Relaxed crystal structures

Ti2CCl2 (P-3m1), relaxed in rev-vdW-DF2:
{"group": "P-3m1", "cell": {"a": 3.213, "c": 8.61}, "sites": [["C", "1a", 0, 0, 0], ["Ti", "2d", "1/3", "2/3", 0.1262], ["Cl", "2d", "2/3", "1/3", 0.3204]]}

Ti2NCl2 (P-3m1), relaxed in rev-vdW-DF2:
{"group": "P-3m1", "cell": {"a": 3.211, "c": 8.477}, "sites": [["N", "1a", 0, 0, 0], ["Ti", "2d", "1/3", "2/3", 0.1199], ["Cl", "2d", "2/3", "1/3", 0.3174]]}

TiSCl (P-3m1), relaxed in rev-vdW-DF2:
{"group": "P-3m1", "cell": {"a": 3.416, "c": 11.775}, "sites": [["Ti", "2c", 0, 0, 0.2355], ["S", "2d", "1/3", "2/3", 0.122], ["Cl", "2d", "2/3", "1/3", 0.3706]]}

TiTeI (P-3m1), relaxed in rev-vdW-DF2:
{"group": "P-3m1", "cell": {"a": 3.853, "c": 13.474}, "sites": [["Ti", "2c", 0, 0, 0.2362], ["Te", "2d", "1/3", "2/3", 0.1153], ["I", "2d", "2/3", "1/3", 0.3709]]}

Ti2PTe2 (P-3m1), relaxed in rev-vdW-DF2:
{"group": "P-3m1", "cell": {"a": 3.624, "c": 9.669}, "sites": [["P", "1a", 0, 0, 0], ["Ti", "2d", "1/3", "2/3", 0.1364], ["Te", "2d", "2/3", "1/3", 0.3255]]}

Ti2Te2S (P-3m1), relaxed in rev-vdW-DF2:
{"group": "P-3m1", "cell": {"a": 3.598, "c": 9.66}, "sites": [["S", "1a", 0, 0, 0], ["Ti", "2d", "1/3", "2/3", 0.131], ["Te", "2d", "2/3", "1/3", 0.3243]]}

Ti2SI2 (P-3m1), no spin, relaxed in rev-vdW-DF2:
{"group": "P-3m1", "cell": {"a": 3.796, "c": 9.422}, "sites": [["S", "1a", 0, 0, 0], ["Ti", "2d", "1/3", "2/3", 0.1093], ["I", "2d", "2/3", "1/3", 0.3152]]}

Ti2SCl2 (P-3m1), no spin, relaxed in rev-vdW-DF2:
{"group": "P-3m1", "cell": {"a": 3.542, "c": 8.556}, "sites": [["S", "1a", 0, 0, 0], ["Ti", "2d", "1/3", "2/3", 0.1385], ["Cl", "2d", "2/3", "1/3", 0.3233]]}

Ti2Cl (P-3m1), relaxed in rev-vdW-DF2:
{"group": "P-3m1", "cell": {"a": 3.083, "c": 13.16}, "sites": [["Ti", "2d", "1/3", "2/3", 0.0882], ["Ti", "2c", 0, 0, 0.2538], ["Cl", "2d", "2/3", "1/3", 0.3801]]}

Ti2Br (P-3m1), relaxed in rev-vdW-DF2:
{"group": "P-3m1", "cell": {"a": 3.176, "c": 13.563}, "sites": [["Ti", "2d", "1/3", "2/3", 0.0845], ["Ti", "2c", 0, 0, 0.2423], ["Br", "2d", "2/3", "1/3", 0.3755]]}

Ti3Cl2 (P-3m1), relaxed in rev-vdW-DF2:
{"group": "P-3m1", "cell": {"a": 3.111, "c": 10.861}, "sites": [["Ti", "1a", 0, 0, 0], ["Ti", "2d", "1/3", "2/3", 0.2039], ["Cl", "2d", "2/3", "1/3", 0.3557]]}

ZrTiCl (P-3m1), relaxed in vdW-DF-cx:
{"group": "P-3m1", "cell": {"a": 3.171, "c": 13.677}, "sites": [["Zr", "2d", "1/3", "2/3", 0.0947], ["Ti", "2c", 0, 0, 0.2658], ["Cl", "2d", "2/3", "1/3", 0.384]]}

ZrTiCl (P-3m1), relaxed in vdW-DF-cx:
{"group": "P-3m1", "cell": {"a": 3.215, "c": 13.563}, "sites": [["Ti", "2d", "1/3", "2/3", 0.0812], ["Zr", "2c", 0, 0, 0.2518], ["Cl", "2d", "2/3", "1/3", 0.3854]]}

ZrTiBr (P-3m1), relaxed in rev-vdW-DF2:
{"group": "P-3m1", "cell": {"a": 3.272, "c": 14.066}, "sites": [["Zr", "2d", "1/3", "2/3", 0.0914], ["Ti", "2c", 0, 0, 0.2551], ["Br", "2d", "2/3", "1/3", 0.381]]}

Ti2Cl (P-3m1), relaxed in rev-vdW-DF2:
{"group": "P-3m1", "cell": {"a": 3.098, "c": 13.343}, "sites": [["Ti", "2d", "1/3", "2/3", 0.0834], ["Ti", "2d", "2/3", "1/3", 0.2452], ["Cl", "2c", 0, 0, 0.3694]]}

TiCl (P-3m1), relaxed in vdW-DF-cx:
{"group": "P-3m1", "cell": {"a": 3.121, "c": 8.721}, "sites": [["Ti", "2d", "1/3", "2/3", 0.1266], ["Cl", "2d", "2/3", "1/3", 0.3175]]}

TiBr (P-3m1), relaxed in rev-vdW-DF2:
{"group": "P-3m1", "cell": {"a": 3.278, "c": 9.108}, "sites": [["Ti", "2d", "1/3", "2/3", 0.1188], ["Br", "2d", "2/3", "1/3", 0.3166]]}

TiNbCl (P-3m1), relaxed in vdW-DF-cx:
{"group": "P-3m1", "cell": {"a": 3.166, "c": 12.655}, "sites": [["Nb", "2d", "1/3", "2/3", 0.0809], ["Ti", "2c", 0, 0, 0.2472], ["Cl", "2d", "2/3", "1/3", 0.3755]]}

Ti2Cl (R-3m), relaxed in r2SCAN+rVV10:
{"group": "R-3m", "cell": {"a": 3.107, "c": 39.093}, "sites": [["Ti", "6c", 0, 0, 0.0825], ["Ti", "6c", 0, 0, 0.1955], ["Cl", "6c", 0, 0, 0.3737]]}
